Relaxed point defects in CaPt2In7 (I4/mmm)

Each is one defect in a periodic cell, named by the atoms that it adds and removes. Nearby atoms may have rearranged, and its site needn't be the most stable one. Unless it was free, the lattice is the bulk crystal's, which may come from another functional.

One In vacancy (Ca5In34Pt10), relaxed in r2SCAN:
49
Lattice="-4.6232 -9.2464 0 -9.2464 4.6232 0 2.3116 6.9348 -10.8364" pbc="T T T"
Ca -2.323 -2.28 -10.796
Ca -6.933 2.311 -10.822
Ca -2.31 2.275 -10.799
Ca -6.934 6.925 -10.83
Ca -2.307 6.942 -10.835
In -4.571 -2.12 -8.506
In -7.035 0.02 -8.544
In -4.551 2.148 -8.503
In -0.063 2.107 -8.508
In -9.314 2.454 -8.509
In -6.841 4.597 -8.543
In -2.246 4.633 -8.549
In -4.625 6.926 -8.54
In -7.005 9.227 -8.546
Pt -6.93 -2.295 -7.069
Pt -6.932 2.311 -7.072
Pt -6.952 6.913 -7.066
Pt -2.322 -2.391 -7.019
Pt -2.303 2.383 -7.007
In -2.316 -0.005 -5.641
In -9.249 -2.314 -5.425
In -4.621 -2.316 -5.417
In -11.559 -0.047 -5.408
In -6.941 0.007 -5.432
In -9.254 2.312 -5.424
In -4.625 2.323 -5.418
In -0.008 2.306 -5.414
In -6.933 4.614 -5.43
In -2.307 4.668 -5.415
Pt -4.624 -4.636 -3.777
Pt -9.25 0.004 -3.8
Pt -4.625 -0.002 -3.832
Pt -9.24 4.627 -3.808
Pt -4.621 4.626 -3.796
In -2.315 -0.014 -2.382
In -4.625 -6.946 -2.272
In -6.94 -4.605 -2.295
In -9.249 -2.306 -2.292
In -4.613 -2.303 -2.302
In -11.556 0.009 -2.29
In -6.93 0.003 -2.31
In -9.253 2.315 -2.304
In -4.611 2.302 -2.298
In -6.933 4.609 -2.308
In -6.953 -6.94 -0.03
In -11.55 -2.318 -0.021
In -6.901 -2.323 -0.014
In -2.314 -2.305 -0.009
In -6.959 2.327 -0.01
